Relaxed structures from a DFT study of the gas-phase reaction Hf(CH3O)(MeCp)2(CH3) + cyclo[CH2SiH2CH2SiH2] → Hf(CH2SiH2CH2SiH2CH3)(CH3O)(MeCp)2; second reactant: a molecular model of a carbosilane ring of two Si, surface modeled: a low-k organosilicate

They can include metastable forms and fragments. Learned potentials proposed many of the starting structures.

A free molecule (16 C, 28 H, 1 Hf, 1 O and 2 Si atoms, singlet), relaxed in ωB97X-D3(BJ):
48
pbc="F F F"
Hf -1.081 -0.382 0.287
C 0.454 1.251 0.676
H 1.236 0.886 1.361
H 0.023 2.147 1.146
Si 1.304 1.693 -0.905
H 1.909 3.063 -0.872
H 0.364 1.739 -2.066
C 2.685 0.485 -1.29
H 2.246 -0.511 -1.459
H 3.182 0.799 -2.223
Si 3.967 0.359 0.057
H 3.428 -0.442 1.195
H 5.169 -0.374 -0.439
C 4.49 2.039 0.694
H 5.292 1.946 1.442
H 3.641 2.562 1.161
H 4.859 2.671 -0.13
C 0.098 -3.719 0.104
H 0.373 -4.654 0.619
H -0.685 -3.952 -0.633
H 0.978 -3.353 -0.443
C -0.377 -2.695 1.093
C -1.72 -2.474 1.499
H -2.585 -3.038 1.148
C -1.727 -1.447 2.488
H -2.604 -1.064 3.01
C -0.405 -0.995 2.649
H -0.074 -0.191 3.306
C 0.427 -1.756 1.776
H 1.503 -1.633 1.649
C -1.968 3.163 -0.158
H -1.083 3.323 -0.791
H -2.76 3.839 -0.519
H -1.719 3.459 0.871
C -2.451 1.744 -0.224
C -2.48 0.923 -1.377
H -2.035 1.176 -2.339
C -3.178 -0.274 -1.065
H -3.358 -1.108 -1.744
C -3.576 -0.201 0.289
H -4.134 -0.962 0.833
C -3.103 1.028 0.818
H -3.252 1.392 1.836
C -0.258 -1.297 -2.705
H -0.084 -2.36 -2.958
H 0.542 -0.699 -3.177
H -1.218 -0.991 -3.161
O -0.258 -1.114 -1.326
